Relaxed structures from a DFT study of Zr on W's site in free-standing monolayer 2H-WTe2

They can include metastable forms and reference structures, such as a clean host or a free molecule. Learned potentials proposed many of the starting structures, and made any amorphous part.

A slab (Te72W35Zr), relaxed in HSE06:
108
Lattice="21.1208 0 0 -10.5604 18.2912 0 0 0 20" pbc="T T F"
Te -1.772 5.153 8.138
Te -8.709 17.222 8.097
Te 5.212 17.248 8.139
Te 3.536 2.029 8.198
Te 7.054 2.036 8.222
Te 10.557 2.033 8.21
Te 14.079 2.026 8.209
Te 0.009 2.149 8.18
Te 1.768 5.12 8.232
Te 5.284 5.085 8.221
Te 8.804 5.084 8.211
Te 12.324 5.079 8.24
Te 15.846 5.085 8.209
Te -3.525 8.141 8.242
Te 0.004 8.147 8.222
Te 3.525 8.147 8.2
Te 7.04 8.13 8.231
Te 10.559 8.125 8.212
Te 14.078 8.132 8.21
Te -5.271 11.177 8.207
Te -1.76 11.188 8.208
Te 1.754 11.182 8.231
Te 5.268 11.165 8.201
Te 8.799 11.173 8.224
Te 12.324 11.164 8.223
Te -7.035 14.206 8.225
Te -3.514 14.223 8.222
Te -0.008 14.223 8.208
Te 3.508 14.215 8.224
Te 7.01 14.2 8.234
Te 10.571 14.213 8.201
Te 8.702 17.207 8.181
Te -5.26 17.28 8.225
Te -1.754 17.268 8.206
Te 1.748 17.273 8.243
Te 17.633 2.013 8.289
W 3.524 0.014 10.004
W 10.536 0.013 10.016
W 5.278 3.041 10.01
W 12.321 3.018 10.015
W 1.821 3.071 10.003
W 8.816 3.061 10.016
W 15.81 3.066 10.01
W -1.713 3.233 10.003
W -3.498 6.071 10.011
W -0.057 6.105 10.01
W 3.536 6.145 10.013
W 7.049 6.087 10.016
W 10.548 6.104 10.017
W 14.107 6.111 10.015
W 1.776 9.142 10.016
W 8.813 9.142 10.017
W 12.317 9.126 10.017
W -1.747 9.175 10.016
W 5.264 9.155 10.017
W 15.817 9.16 10.016
W -7.022 12.167 10.014
W -3.516 12.183 10.016
W -0.018 12.205 10.018
W 3.532 12.182 10.018
W 7.007 12.157 10.015
W 10.567 12.199 10.013
W -5.273 15.238 10.011
W -1.748 15.245 10.016
W 1.741 15.218 10.017
W 8.809 15.177 10.006
W 12.311 15.232 10.005
W 5.246 15.288 10.012
Zr -10.472 18.239 9.993
W 6.903 18.158 10.005
W -3.488 18.288 10.012
W 3.554 18.285 10.013
Te 17.639 2.011 11.721
Te 3.53 2.026 11.813
Te 7.05 2.035 11.803
Te 10.557 2.034 11.822
Te 14.084 2.025 11.816
Te 0.008 2.138 11.818
Te 1.765 5.113 11.785
Te 5.281 5.081 11.804
Te 8.803 5.083 11.821
Te 12.326 5.078 11.792
Te 15.849 5.082 11.815
Te -3.524 8.137 11.787
Te 0.003 8.141 11.806
Te 3.524 8.143 11.831
Te 7.04 8.129 11.803
Te 10.56 8.126 11.822
Te 14.079 8.131 11.822
Te -5.273 11.178 11.824
Te -1.762 11.186 11.826
Te 1.754 11.181 11.805
Te 5.27 11.166 11.833
Te 8.801 11.176 11.806
Te 12.324 11.168 11.805
Te -7.039 14.211 11.795
Te -3.518 14.225 11.807
Te -0.008 14.224 11.826
Te 3.511 14.218 11.808
Te 7.015 14.206 11.789
Te 10.571 14.221 11.814
Te 8.713 17.214 11.82
Te -5.267 17.282 11.794
Te -1.757 17.27 11.824
Te 1.751 17.275 11.788
Te -1.77 5.146 11.878
Te -8.719 17.228 11.903
Te 5.219 17.252 11.881

A slab (Te72W35Zr), relaxed in HSE06:
108
Lattice="21.1208 0 0 -10.5604 18.2912 0 0 0 20" pbc="T T F"
Te -8.699 17.218 8.148
Te 3.524 2.034 8.19
Te 7.045 2.033 8.21
Te 10.557 2.035 8.2
Te 14.079 2.028 8.198
Te 0.001 2.149 8.15
Te -1.772 5.136 8.157
Te 1.769 5.107 8.218
Te 5.283 5.084 8.209
Te 8.803 5.082 8.192
Te 12.322 5.079 8.211
Te 15.841 5.089 8.2
Te -3.521 8.14 8.211
Te 0.004 8.142 8.207
Te 3.522 8.141 8.185
Te 7.04 8.124 8.199
Te 10.56 8.132 8.211
Te 14.079 8.129 8.188
Te -5.272 11.173 8.211
Te -1.754 11.182 8.187
Te 1.755 11.179 8.197
Te 5.275 11.165 8.205
Te 8.796 11.179 8.198
Te 12.327 11.175 8.199
Te -6.998 14.189 8.156
Te -3.507 14.225 8.209
Te -0.002 14.222 8.197
Te 3.512 14.222 8.213
Te 6.989 14.188 8.151
Te 8.695 17.214 8.178
Te -5.252 17.27 8.218
Te -1.748 17.271 8.185
Te 1.747 17.277 8.206
Te 5.223 17.25 8.152
Te 17.617 2.028 8.254
Te 10.565 14.244 8.254
Zr 0.034 0.019 10
W 3.555 0.024 10
W 10.547 0.003 9.998
W 5.27 3.043 9.999
W 12.321 3.034 9.998
W 1.8 3.066 9.999
W 8.807 3.062 9.998
W 15.819 3.064 9.998
W -1.741 3.18 9.999
W -3.51 6.096 9.998
W -0.035 6.106 9.998
W 3.532 6.138 9.998
W 7.055 6.095 9.998
W 10.552 6.092 9.998
W 14.088 6.113 9.998
W 5.276 9.132 9.997
W 12.338 9.145 9.998
W 15.825 9.137 9.998
W -1.755 9.17 9.998
W 1.776 9.152 9.997
W 8.787 9.154 9.998
W -7.037 12.204 9.998
W -3.497 12.186 9.998
W -0.006 12.191 9.998
W 3.512 12.181 9.997
W 7.032 12.204 9.997
W 10.563 12.167 9.998
W -8.675 15.197 9.999
W -5.29 15.209 9.999
W 1.745 15.242 9.997
W 8.669 15.162 9.997
W -1.745 15.254 9.998
W 5.294 15.25 9.996
W 6.906 18.22 9.998
W -3.477 18.281 9.999
W 3.525 18.279 9.997
Te 17.617 2.027 11.744
Te 10.563 14.245 11.742
Te 3.524 2.035 11.809
Te 7.045 2.033 11.787
Te 10.557 2.035 11.796
Te 14.078 2.027 11.797
Te 0.001 2.15 11.849
Te -1.772 5.137 11.84
Te 1.769 5.109 11.779
Te 5.283 5.085 11.788
Te 8.803 5.082 11.804
Te 12.322 5.079 11.785
Te 15.841 5.089 11.797
Te -3.52 8.14 11.786
Te 0.005 8.143 11.788
Te 3.523 8.142 11.81
Te 7.04 8.125 11.796
Te 10.56 8.132 11.784
Te 14.079 8.129 11.808
Te -5.272 11.173 11.786
Te -1.754 11.182 11.809
Te 1.755 11.179 11.797
Te 5.275 11.165 11.788
Te 8.795 11.179 11.797
Te 12.327 11.174 11.797
Te -6.998 14.189 11.841
Te -3.506 14.224 11.788
Te -0.001 14.222 11.798
Te 3.513 14.222 11.78
Te 6.99 14.188 11.841
Te 5.223 17.25 11.842
Te 8.694 17.213 11.818
Te -5.251 17.27 11.78
Te -1.747 17.271 11.812
Te 1.748 17.277 11.789
Te -8.698 17.217 11.852

A slab (Te72W35Zr, charge +2, net moment 2 μB), relaxed in HSE06:
108
Lattice="21.1208 0 0 -10.5604 18.2912 0 0 0 20" pbc="T T F"
Te -1.771 5.149 8.15
Te 5.216 17.249 8.15
Te 3.512 2.03 8.238
Te 7.049 2.028 8.205
Te 10.558 2.036 8.182
Te 14.074 2.029 8.204
Te 17.616 2.023 8.239
Te -0.001 2.175 8.178
Te 1.774 5.147 8.155
Te 5.281 5.088 8.198
Te 8.798 5.081 8.204
Te 12.32 5.08 8.21
Te 15.84 5.087 8.204
Te -3.528 8.141 8.207
Te 0 8.141 8.221
Te 3.53 8.142 8.203
Te 7.047 8.125 8.188
Te 10.559 8.13 8.204
Te 14.076 8.129 8.182
Te -5.274 11.165 8.201
Te -1.752 11.184 8.184
Te 1.754 11.181 8.188
Te 5.274 11.163 8.203
Te 8.794 11.173 8.199
Te 12.328 11.172 8.205
Te -6.991 14.185 8.156
Te -3.508 14.219 8.223
Te -0.002 14.216 8.184
Te 3.51 14.22 8.222
Te 6.989 14.181 8.156
Te 10.558 14.235 8.238
Te -8.677 17.204 8.171
Te 8.676 17.204 8.178
Te -5.22 17.253 8.156
Te -1.746 17.275 8.201
Te 1.746 17.275 8.208
W 10.558 0.024 10
W 8.816 3.041 10
W 12.305 3.031 10
W 5.296 3.062 9.999
W 15.833 3.052 10
W -1.777 3.205 10
W 1.773 3.195 9.999
W -3.506 6.096 10
W -0.001 6.071 10
W 3.511 6.105 10
W 7.033 6.106 10
W 10.557 6.099 10
W 14.087 6.118 10
W 5.302 9.133 10
W 8.788 9.147 10
W 12.334 9.135 10
W 15.818 9.135 10
W -1.772 9.177 10
W 1.773 9.168 10
W -7.024 12.204 10
W -3.506 12.165 10
W 0.001 12.194 10
W 3.507 12.17 10
W 7.029 12.197 10
W 10.557 12.174 10
W -8.687 15.158 9.999
W -1.728 15.244 10
W 1.727 15.236 10
W 8.679 15.157 10
W -5.298 15.253 9.999
W 5.302 15.257 10
W -6.911 18.235 9.999
W 6.896 18.226 10
Zr -10.553 18.286 9.999
W -3.521 18.271 10
W 3.528 18.279 10
Te 3.512 2.029 11.761
Te 7.048 2.028 11.794
Te 10.558 2.036 11.818
Te 14.074 2.03 11.797
Te 17.616 2.023 11.761
Te -0.001 2.175 11.821
Te -1.771 5.149 11.85
Te 1.774 5.147 11.844
Te 5.28 5.088 11.801
Te 8.798 5.081 11.795
Te 12.32 5.08 11.79
Te 15.84 5.087 11.796
Te -3.528 8.141 11.793
Te 0 8.141 11.778
Te 3.53 8.141 11.797
Te 7.047 8.125 11.812
Te 10.559 8.13 11.796
Te 14.076 8.129 11.817
Te -5.274 11.165 11.799
Te -1.752 11.184 11.816
Te 1.754 11.181 11.812
Te 5.274 11.163 11.798
Te 8.794 11.173 11.801
Te 12.328 11.172 11.794
Te -6.992 14.185 11.843
Te -3.509 14.219 11.777
Te -0.002 14.216 11.816
Te 3.51 14.22 11.779
Te 6.99 14.181 11.845
Te 10.558 14.235 11.761
Te -8.678 17.204 11.827
Te 8.676 17.205 11.821
Te -5.22 17.253 11.843
Te -1.746 17.275 11.799
Te 1.745 17.275 11.793
Te 5.216 17.25 11.85

A slab (Te72W35Zr, charge -1, net moment 1 μB), relaxed in r2SCAN+rVV10:
108
Lattice="21.2283 0 0 -10.6142 18.3843 0 0 0 20" pbc="T T F"
Te -8.756 17.312 8.121
Te 3.538 2.036 8.206
Te 7.082 2.041 8.205
Te 10.614 2.041 8.196
Te 14.156 2.037 8.195
Te 0.005 2.148 8.157
Te 1.778 5.138 8.208
Te 5.308 5.107 8.204
Te 8.848 5.106 8.196
Te 12.389 5.104 8.211
Te 15.929 5.107 8.196
Te -1.775 5.161 8.155
Te -3.538 8.18 8.21
Te 0.005 8.183 8.203
Te 3.543 8.182 8.187
Te 7.077 8.17 8.206
Te 10.617 8.169 8.196
Te 14.154 8.172 8.195
Te -5.296 11.232 8.192
Te -1.766 11.24 8.192
Te 1.766 11.237 8.202
Te 5.299 11.225 8.186
Te 8.846 11.234 8.202
Te 12.388 11.231 8.204
Te -7.06 14.279 8.203
Te -3.529 14.294 8.203
Te -0.002 14.294 8.192
Te 3.53 14.289 8.201
Te 7.053 14.276 8.205
Te 10.621 14.303 8.204
Te 5.257 17.342 8.154
Te 8.757 17.307 8.155
Te -5.282 17.361 8.205
Te -1.761 17.356 8.192
Te 1.761 17.359 8.21
Te 17.72 2.027 8.259
W 10.603 0.003 9.998
W 12.386 3.046 9.997
W 1.8 3.104 10
W 5.308 3.06 10
W 8.854 3.068 9.998
W 15.904 3.073 9.998
W -1.738 3.199 9.999
W -3.525 6.125 9.998
W -0.027 6.139 9.999
W 7.082 6.122 9.998
W 10.61 6.131 9.997
W 14.169 6.136 9.997
W 3.55 6.165 9.999
W -1.761 9.212 9.998
W 1.783 9.195 9.998
W 5.298 9.198 9.997
W 8.853 9.191 9.997
W 12.385 9.182 9.997
W 15.914 9.201 9.998
W -7.055 12.236 9.998
W -3.529 12.247 9.998
W 3.543 12.245 9.997
W 7.051 12.228 9.996
W -0.007 12.261 9.998
W 10.618 12.257 9.997
W -8.823 15.298 9.999
W -5.292 15.312 9.999
W -1.756 15.318 9.998
W 1.757 15.304 9.997
W 5.284 15.339 9.996
W 8.826 15.275 9.997
W 6.976 18.291 9.998
Zr -10.575 18.361 10
W -7.046 18.377 10.001
W -3.509 18.377 10
W 3.547 18.376 9.997
Te 17.719 2.026 11.738
Te 3.538 2.037 11.794
Te 7.082 2.042 11.793
Te 10.615 2.041 11.8
Te 14.156 2.036 11.8
Te 0.005 2.149 11.842
Te 1.778 5.139 11.791
Te 5.309 5.108 11.793
Te 8.848 5.106 11.799
Te 12.389 5.104 11.784
Te 15.929 5.107 11.799
Te -1.775 5.162 11.842
Te -3.538 8.181 11.786
Te 0.006 8.184 11.793
Te 3.543 8.184 11.808
Te 7.077 8.171 11.788
Te 10.616 8.169 11.798
Te 14.154 8.172 11.799
Te -5.297 11.232 11.804
Te -1.765 11.24 11.804
Te 1.767 11.237 11.792
Te 5.3 11.226 11.807
Te 8.846 11.234 11.792
Te 12.387 11.23 11.791
Te -7.061 14.279 11.795
Te -3.528 14.294 11.795
Te -0.001 14.294 11.804
Te 3.531 14.289 11.792
Te 7.053 14.275 11.788
Te 10.619 14.302 11.791
Te 5.257 17.342 11.84
Te 8.755 17.305 11.842
Te -5.282 17.36 11.795
Te -1.76 17.356 11.805
Te 1.762 17.359 11.785
Te -8.757 17.311 11.879

A slab (Te72W35Zr, charge -1, net moment 1 μB), relaxed in HSE06:
108
Lattice="21.1208 0 0 -10.5604 18.2912 0 0 0 20" pbc="T T F"
Te -8.711 17.224 8.122
Te 3.52 2.024 8.204
Te 7.045 2.033 8.205
Te 10.559 2.033 8.195
Te 14.082 2.027 8.196
Te 0.004 2.139 8.166
Te -1.769 5.138 8.152
Te 1.766 5.112 8.21
Te 5.279 5.082 8.203
Te 8.801 5.082 8.194
Te 12.324 5.079 8.214
Te 15.846 5.083 8.196
Te -3.523 8.14 8.212
Te 0.003 8.142 8.202
Te 3.522 8.142 8.186
Te 7.039 8.13 8.207
Te 10.56 8.129 8.195
Te 14.08 8.131 8.195
Te -5.272 11.176 8.191
Te -1.759 11.183 8.19
Te 1.755 11.18 8.203
Te 5.27 11.169 8.186
Te 8.799 11.179 8.203
Te 12.323 11.174 8.206
Te -7.027 14.208 8.201
Te -3.514 14.223 8.203
Te -0.004 14.223 8.19
Te 3.511 14.217 8.202
Te 7.015 14.205 8.208
Te 10.567 14.231 8.204
Te 8.71 17.218 8.165
Te -5.258 17.274 8.202
Te -1.754 17.269 8.19
Te 1.75 17.272 8.212
Te 5.227 17.253 8.152
Te 17.628 2.017 8.267
W 10.546 0.005 9.995
W 5.278 3.046 9.996
W 12.321 3.029 9.995
W 1.797 3.087 9.999
W 8.81 3.056 9.994
W 15.817 3.062 9.998
W -1.731 3.193 9.999
W -3.509 6.093 9.997
W -0.032 6.11 9.997
W 3.53 6.135 9.996
W 7.045 6.091 9.994
W 10.552 6.102 9.995
W 14.097 6.107 9.996
W 1.771 9.147 9.995
W 8.807 9.145 9.995
W 12.32 9.134 9.995
W -1.753 9.166 9.995
W 5.267 9.153 9.994
W 15.828 9.156 9.995
W -7.02 12.176 9.995
W -3.514 12.184 9.994
W -0.011 12.2 9.994
W 3.524 12.184 9.995
W 7.012 12.166 9.995
W 10.562 12.197 9.996
W -8.779 15.217 9.998
W -5.27 15.237 9.996
W -1.748 15.243 9.994
W 1.746 15.227 9.995
W 8.783 15.191 9.997
W 5.253 15.264 9.996
W 6.929 18.194 9.999
Zr -10.513 18.263 10.003
W -7.008 18.287 9.998
W -3.493 18.283 9.995
W 3.529 18.284 9.996
Te 17.627 2.018 11.731
Te 3.523 2.025 11.791
Te 7.046 2.032 11.785
Te 10.558 2.032 11.795
Te 14.08 2.027 11.797
Te 0.005 2.143 11.835
Te -1.768 5.141 11.843
Te 1.767 5.115 11.784
Te 5.279 5.083 11.787
Te 8.801 5.082 11.795
Te 12.323 5.079 11.777
Te 15.845 5.084 11.797
Te -3.523 8.141 11.779
Te 0.003 8.143 11.789
Te 3.523 8.143 11.804
Te 7.039 8.13 11.782
Te 10.56 8.129 11.794
Te 14.079 8.132 11.796
Te -5.272 11.176 11.799
Te -1.759 11.184 11.799
Te 1.755 11.181 11.785
Te 5.27 11.169 11.804
Te 8.798 11.178 11.787
Te 12.323 11.174 11.785
Te -7.026 14.206 11.791
Te -3.513 14.222 11.786
Te -0.004 14.223 11.798
Te 3.51 14.216 11.788
Te 7.015 14.203 11.784
Te 10.566 14.23 11.789
Te 8.707 17.214 11.835
Te -5.255 17.273 11.79
Te -1.754 17.269 11.799
Te 1.749 17.272 11.779
Te 5.224 17.252 11.843
Te -8.708 17.221 11.878

A slab (Te72W35Zr, charge -2), relaxed in r2SCAN+rVV10:
108
Lattice="21.2283 0 0 -10.6142 18.3843 0 0 0 20" pbc="T T F"
Te 0.001 2.138 8.142
Te -8.758 17.311 8.139
Te 8.76 17.312 8.143
Te 3.523 2.032 8.223
Te 7.074 2.039 8.204
Te 10.614 2.041 8.204
Te 14.155 2.038 8.204
Te 17.705 2.032 8.222
Te -1.775 5.134 8.195
Te 1.776 5.134 8.196
Te 5.303 5.106 8.204
Te 8.844 5.106 8.204
Te 12.385 5.106 8.203
Te 15.926 5.105 8.204
Te -3.536 8.18 8.197
Te 0 8.179 8.203
Te 3.537 8.18 8.199
Te 7.074 8.172 8.204
Te 10.614 8.173 8.204
Te 14.155 8.171 8.203
Te -5.298 11.23 8.197
Te -1.766 11.236 8.199
Te 1.764 11.235 8.199
Te 5.296 11.23 8.198
Te 8.842 11.238 8.204
Te 12.385 11.238 8.203
Te -7.053 14.277 8.194
Te -3.529 14.293 8.203
Te -0.001 14.294 8.199
Te 3.527 14.293 8.203
Te 7.051 14.277 8.194
Te 10.614 14.315 8.223
Te -5.277 17.353 8.196
Te -1.76 17.357 8.197
Te 1.76 17.357 8.197
Te 5.277 17.352 8.195
W -1.769 3.118 10
W 1.77 3.12 10
W 5.309 3.065 10
W 8.845 3.062 9.999
W 12.384 3.062 9.999
W 15.92 3.064 9.999
W 0 6.144 9.999
W 7.074 6.129 9.999
W 10.615 6.128 9.999
W 14.155 6.129 9.998
W -3.54 6.151 9.999
W 3.539 6.15 10
W -5.301 9.195 9.998
W -1.77 9.201 9.999
W 1.769 9.201 10
W 5.301 9.195 9.999
W 8.843 9.193 9.999
W 12.386 9.193 9.998
W -7.057 12.242 9.999
W -3.53 12.25 9.999
W 3.528 12.248 9.999
W 7.054 12.242 9.999
W 0 12.256 9.999
W 10.613 12.253 9.999
W -8.793 15.29 9.999
W -5.292 15.31 9.999
W -1.76 15.317 9.999
W 1.758 15.317 9.999
W 5.29 15.31 9.999
W 8.793 15.289 9.999
Zr -10.611 18.38 10
W -7.026 18.354 10
W -3.515 18.374 9.999
W 0 18.378 9.999
W 3.515 18.372 9.999
W 7.025 18.354 9.999
Te 3.523 2.032 11.776
Te 7.075 2.039 11.795
Te 10.615 2.041 11.794
Te 14.154 2.038 11.794
Te 17.706 2.032 11.776
Te -1.776 5.134 11.803
Te 1.776 5.135 11.804
Te 5.303 5.106 11.795
Te 8.844 5.106 11.794
Te 12.386 5.106 11.794
Te 15.926 5.105 11.794
Te -3.537 8.18 11.8
Te 0 8.179 11.796
Te 3.537 8.18 11.8
Te 7.074 8.172 11.794
Te 10.615 8.173 11.794
Te 14.155 8.171 11.793
Te -5.298 11.23 11.8
Te -1.766 11.236 11.799
Te 1.764 11.236 11.8
Te 5.296 11.23 11.801
Te 8.842 11.238 11.794
Te 12.385 11.238 11.794
Te -7.053 14.277 11.804
Te -3.529 14.293 11.796
Te -0.001 14.295 11.799
Te 3.527 14.293 11.795
Te 7.052 14.277 11.804
Te 10.614 14.316 11.774
Te -5.277 17.353 11.803
Te -1.76 17.357 11.801
Te 1.76 17.357 11.801
Te 5.276 17.352 11.803
Te 0.001 2.139 11.858
Te -8.756 17.31 11.861
Te 8.758 17.311 11.857

A slab (Te72W35Zr, charge -2), relaxed in HSE06:
108
Lattice="21.1208 0 0 -10.5604 18.2912 0 0 0 20" pbc="T T F"
Te 0 2.13 8.146
Te -8.715 17.225 8.146
Te 8.715 17.226 8.145
Te 3.506 2.023 8.222
Te 7.038 2.028 8.203
Te 10.56 2.029 8.203
Te 14.082 2.029 8.204
Te 17.615 2.024 8.222
Te -1.767 5.109 8.195
Te 1.766 5.109 8.194
Te 5.276 5.08 8.202
Te 8.799 5.079 8.201
Te 12.322 5.08 8.202
Te 15.844 5.081 8.204
Te -3.52 8.139 8.196
Te -0.001 8.139 8.2
Te 3.519 8.139 8.194
Te 7.039 8.13 8.201
Te 10.561 8.131 8.202
Te 14.083 8.13 8.203
Te -5.272 11.174 8.197
Te -1.757 11.18 8.197
Te 1.756 11.18 8.195
Te 5.271 11.174 8.194
Te 8.799 11.181 8.202
Te 12.323 11.182 8.204
Te -7.018 14.206 8.196
Te -3.512 14.221 8.202
Te 0 14.222 8.196
Te 3.511 14.221 8.2
Te 7.019 14.206 8.194
Te 10.561 14.244 8.225
Te -5.253 17.266 8.197
Te -1.752 17.268 8.196
Te 1.752 17.269 8.195
Te 5.252 17.266 8.195
Zr 0 -0.001 10.001
W 5.282 3.049 9.996
W 8.8 3.047 9.995
W 12.32 3.047 9.995
W 15.839 3.049 9.997
W -1.766 3.105 9.998
W 1.766 3.106 9.998
W -3.522 6.122 9.996
W 0 6.116 9.995
W 3.522 6.122 9.994
W 7.039 6.098 9.994
W 10.56 6.097 9.995
W 14.081 6.098 9.996
W -5.274 9.149 9.996
W 5.274 9.149 9.993
W 8.798 9.146 9.994
W 12.322 9.146 9.996
W -1.762 9.155 9.994
W 1.761 9.155 9.993
W -7.02 12.18 9.997
W -3.512 12.188 9.996
W 0 12.193 9.994
W 3.512 12.187 9.993
W 7.02 12.18 9.994
W 10.56 12.191 9.997
W -8.752 15.21 9.999
W -5.264 15.232 9.998
W -1.751 15.239 9.995
W 1.751 15.239 9.994
W 5.264 15.232 9.995
W 8.751 15.21 9.998
W -6.989 18.267 9.999
W -3.497 18.28 9.996
W 0 18.283 9.995
W 3.497 18.28 9.996
W 6.988 18.267 9.998
Te 3.507 2.025 11.773
Te 7.039 2.029 11.788
Te 10.56 2.029 11.787
Te 14.081 2.028 11.788
Te 17.614 2.025 11.773
Te -1.766 5.111 11.797
Te 1.767 5.112 11.797
Te 5.276 5.082 11.787
Te 8.799 5.08 11.788
Te 12.321 5.08 11.788
Te 15.844 5.082 11.789
Te -3.519 8.14 11.795
Te 0 8.141 11.789
Te 3.519 8.14 11.792
Te 7.037 8.13 11.786
Te 10.56 8.131 11.788
Te 14.083 8.13 11.788
Te -5.27 11.173 11.795
Te -1.756 11.179 11.792
Te 1.757 11.179 11.791
Te 5.27 11.173 11.793
Te 8.797 11.18 11.788
Te 12.322 11.18 11.789
Te -7.017 14.205 11.8
Te -3.51 14.22 11.79
Te 0 14.221 11.792
Te 3.511 14.22 11.788
Te 7.016 14.204 11.798
Te 10.559 14.242 11.772
Te -5.25 17.265 11.798
Te -1.751 17.268 11.795
Te 1.751 17.268 11.794
Te 5.25 17.264 11.797
Te 0 2.134 11.852
Te -8.713 17.224 11.855
Te 8.711 17.224 11.853

A slab (Te72W35Zr, charge +1, net moment 1 μB), relaxed in HSE06:
108
Lattice="21.1208 0 0 -10.5604 18.2912 0 0 0 20" pbc="T T F"
Te 0 2.156 8.148
Te -1.773 5.142 8.147
Te -6.996 14.186 8.15
Te 6.983 14.185 8.144
Te -8.693 17.213 8.144
Te 5.216 17.246 8.141
Te 3.528 2.037 8.187
Te 7.049 2.035 8.209
Te 10.554 2.037 8.197
Te 14.077 2.027 8.198
Te 1.771 5.111 8.223
Te 5.286 5.087 8.209
Te 8.804 5.083 8.189
Te 12.322 5.079 8.215
Te 15.84 5.089 8.201
Te -3.522 8.139 8.216
Te 0.005 8.144 8.21
Te 3.524 8.145 8.182
Te 7.041 8.122 8.198
Te 10.559 8.132 8.214
Te 14.079 8.129 8.183
Te -5.273 11.172 8.214
Te -1.753 11.183 8.185
Te 1.753 11.178 8.196
Te 5.277 11.163 8.21
Te 8.794 11.177 8.197
Te 12.327 11.173 8.202
Te -3.506 14.224 8.21
Te -0.004 14.22 8.195
Te 3.513 14.222 8.222
Te 8.692 17.212 8.193
Te -5.249 17.271 8.222
Te -1.746 17.271 8.183
Te 1.746 17.279 8.212
Te 17.618 2.022 8.262
Te 10.56 14.243 8.259
Zr 0.062 0.031 10
W 3.547 0.029 10
W 10.543 0.009 10
W 5.274 3.044 10
W 12.32 3.027 10
W 1.8 3.058 10
W 8.807 3.066 10
W 15.814 3.063 10.001
W -1.738 3.198 10
W -3.505 6.086 10
W -0.042 6.103 10
W 3.538 6.146 10
W 7.058 6.094 10
W 10.549 6.091 10
W 14.09 6.118 10
W 5.278 9.127 10
W 12.342 9.141 10
W 15.818 9.134 10
W -1.754 9.175 10
W 1.779 9.153 10
W 8.783 9.156 10
W -7.04 12.211 10
W -3.494 12.184 10
W -0.006 12.192 10
W 3.509 12.175 10
W 7.037 12.21 10
W 10.559 12.164 10
W -8.668 15.188 10
W -5.294 15.207 10
W 1.736 15.241 10
W 8.649 15.157 10
W -1.743 15.255 10
W 5.309 15.261 10
W 6.888 18.199 10
W -3.471 18.283 10
W 3.537 18.28 10
Te 17.618 2.022 11.739
Te 10.56 14.244 11.741
Te 3.528 2.037 11.812
Te 7.049 2.035 11.791
Te 10.554 2.037 11.803
Te 14.077 2.027 11.803
Te 1.771 5.111 11.777
Te 5.286 5.087 11.791
Te 8.804 5.083 11.811
Te 12.322 5.079 11.785
Te 15.84 5.089 11.8
Te -3.521 8.139 11.785
Te 0.005 8.144 11.79
Te 3.524 8.145 11.818
Te 7.041 8.122 11.801
Te 10.559 8.132 11.786
Te 14.079 8.129 11.818
Te -5.273 11.173 11.787
Te -1.753 11.183 11.815
Te 1.753 11.178 11.803
Te 5.276 11.163 11.79
Te 8.794 11.177 11.803
Te 12.327 11.173 11.799
Te -3.506 14.224 11.79
Te -0.004 14.221 11.805
Te 3.513 14.222 11.777
Te 8.692 17.212 11.807
Te -5.249 17.271 11.778
Te -1.746 17.271 11.817
Te 1.746 17.279 11.788
Te 0 2.156 11.852
Te -1.773 5.142 11.854
Te -6.996 14.186 11.851
Te 6.983 14.184 11.855
Te -8.693 17.214 11.856
Te 5.215 17.246 11.859

A slab (Te72W35Zr, net moment 2 μB), relaxed in HSE06:
108
Lattice="21.1208 0 0 -10.5604 18.2912 0 0 0 20" pbc="T T F"
Te -8.694 17.212 8.15
Te 7.046 2.029 8.206
Te 10.561 2.034 8.189
Te 14.075 2.028 8.207
Te 0 2.154 8.186
Te -1.77 5.146 8.163
Te 1.77 5.146 8.163
Te 5.278 5.086 8.197
Te 8.799 5.08 8.214
Te 12.322 5.08 8.215
Te 15.843 5.086 8.198
Te -3.529 8.142 8.21
Te 0 8.143 8.211
Te 3.528 8.143 8.21
Te 7.044 8.131 8.204
Te 10.56 8.127 8.195
Te 14.077 8.13 8.205
Te -5.271 11.169 8.186
Te -1.757 11.182 8.202
Te 1.756 11.182 8.202
Te 5.271 11.169 8.186
Te 8.799 11.173 8.213
Te 12.322 11.173 8.213
Te -7.02 14.201 8.216
Te -3.513 14.216 8.215
Te 0 14.22 8.189
Te 3.513 14.216 8.215
Te 7.02 14.201 8.217
Te 10.56 14.223 8.195
Te 8.694 17.212 8.15
Te -5.225 17.256 8.154
Te -1.75 17.271 8.213
Te 1.75 17.271 8.214
Te 5.225 17.255 8.155
Te 3.51 2.019 8.251
Te 17.611 2.019 8.252
W 10.56 0.021 10.002
W 8.813 3.034 10.001
W 12.308 3.034 10.002
W 5.3 3.065 10
W 15.821 3.065 10.001
W -1.764 3.191 10
W 1.764 3.191 9.999
W -3.516 6.103 10.001
W 0 6.096 10
W 3.516 6.103 10
W 7.026 6.101 10.001
W 10.56 6.107 10.002
W 14.095 6.1 10.001
W 8.809 9.133 10.002
W 12.312 9.133 10.002
W -5.29 9.159 10.001
W -1.763 9.158 10.001
W 1.763 9.158 10.001
W 5.289 9.159 10.001
W -7.009 12.163 10.001
W -3.525 12.173 10.001
W 0 12.204 10.001
W 3.524 12.173 10.002
W 7.009 12.163 10.002
W 10.56 12.205 10.001
W -1.739 15.228 10.001
W 1.739 15.228 10.002
W 8.794 15.196 10.001
W 12.326 15.196 10
W -5.264 15.269 10.001
W 5.264 15.269 10.002
W -6.926 18.211 10
W 6.926 18.21 10.001
Zr 10.56 18.239 9.999
W -3.528 18.278 10.001
W 3.528 18.278 10.002
Te 3.509 2.019 11.748
Te 17.612 2.019 11.748
Te 7.045 2.029 11.795
Te 10.56 2.034 11.814
Te 14.076 2.029 11.796
Te 0 2.154 11.813
Te -1.769 5.145 11.837
Te 1.769 5.145 11.837
Te 5.278 5.086 11.804
Te 8.798 5.08 11.788
Te 12.322 5.08 11.789
Te 15.843 5.086 11.804
Te -3.528 8.142 11.792
Te 0 8.142 11.79
Te 3.528 8.142 11.792
Te 7.044 8.13 11.798
Te 10.56 8.127 11.809
Te 14.077 8.13 11.798
Te -5.272 11.169 11.817
Te -1.757 11.182 11.8
Te 1.756 11.182 11.801
Te 5.271 11.169 11.817
Te 8.799 11.173 11.79
Te 12.322 11.173 11.79
Te -7.02 14.202 11.785
Te -3.513 14.216 11.788
Te 0 14.22 11.814
Te 3.513 14.216 11.788
Te 7.02 14.201 11.786
Te 10.561 14.224 11.807
Te -8.695 17.213 11.849
Te -5.226 17.256 11.846
Te -1.751 17.271 11.789
Te 1.75 17.271 11.79
Te 5.225 17.256 11.847
Te 8.695 17.213 11.85
